Relaxed structures: Ba2AuO2I

One point defect at a time was put into Ba2AuO2I: Au vacancy; I-on-Au antisite. The perfect cell has 24 atoms. Its lattice was held, and the atoms relaxed.

Ba2AuO2I (R-3m), relaxed in vdW-DF3-opt1 (Quantum ESPRESSO):
{"group": "R-3m", "cell": {"a": 4.357, "c": 30.889}, "sites": [["Au", "3a", 0, 0, 0], ["Ba", "6c", 0, 0, 0.2502], ["I", "3b", 0, 0, 0.5], ["O", "6c", 0, 0, 0.065]]}

A neutral Au vacancy in Ba2AuO2I (R-3m), 24-atom cell, spin-polarized, relaxed in r2SCAN (our DFT code):
{"group": "R-3m", "cell": {"a": 8.762, "c": 31.237}, "sites": [["Au", "9e", 0, 0.5, 0], ["Ba", "6c", 0, 0, 0.2491], ["Ba", "18h", 0.0129, 0.5065, 0.749], ["I", "3b", 0, 0, 0.5], ["I", "9d", 0, 0.5, 0.5], ["O", "6c", 0, 0, 0.0701], ["O", "18h", 0.0052, 0.5026, 0.9368]]}

A neutral Au vacancy in Ba2AuO2I (R-3m), 24-atom cell, spin-polarized, relaxed in PBEsol (our DFT code):
{"group": "R-3m", "cell": {"a": 8.655, "c": 30.832}, "sites": [["Au", "9e", 0, 0.5, 0], ["Ba", "6c", 0, 0, 0.2487], ["Ba", "18h", 0.0124, 0.5062, 0.7496], ["I", "3b", 0, 0, 0.5], ["I", "9d", 0, 0.5, 0.5], ["O", "6c", 0, 0, 0.071], ["O", "18h", 0.0045, 0.5023, 0.9362]]}

A neutral I-on-Au antisite in Ba2AuO2I (R-3m), 24-atom cell, relaxed in r2SCAN (our DFT code):
{"group": "R-3m", "cell": {"a": 8.762, "c": 31.237}, "sites": [["Au", "9e", 0, 0.5, 0], ["Ba", "6c", 0, 0, 0.2511], ["Ba", "18h", 0.0027, 0.5013, 0.2503], ["I", "3a", 0, 0, 0], ["I", "3b", 0, 0, 0.5], ["I", "9d", 0, 0.5, 0.5], ["O", "6c", 0, 0, 0.0694], ["O", "18h", 0, 0.5, 0.0642]]}

A neutral I-on-Au antisite in Ba2AuO2I (R-3m), 24-atom cell, relaxed in PBEsol (our DFT code):
{"group": "R-3m", "cell": {"a": 8.655, "c": 30.832}, "sites": [["Au", "9e", 0, 0.5, 0], ["Ba", "6c", 0, 0, 0.2504], ["Ba", "18h", 0.0026, 0.5013, 0.2498], ["I", "3a", 0, 0, 0], ["I", "3b", 0, 0, 0.5], ["I", "9d", 0, 0.5, 0.5], ["O", "6c", 0, 0, 0.0702], ["O", "18h", 0.0002, 0.5001, 0.9354]]}

A neutral I-on-Au antisite in Ba2AuO2I (R-3m), 24-atom cell, relaxed in vdW-DF3-opt1 (Quantum ESPRESSO):
{"group": "R-3m", "cell": {"a": 8.714, "c": 30.889}, "sites": [["Au", "9e", 0, 0.5, 0], ["Ba", "6c", 0, 0, 0.2501], ["Ba", "18h", 0.0026, 0.5013, 0.2494], ["I", "3a", 0, 0, 0], ["I", "3b", 0, 0, 0.5], ["I", "9d", 0, 0.5, 0.5], ["O", "6c", 0, 0, 0.0706], ["O", "18h", 0.0002, 0.5001, 0.9349]]}
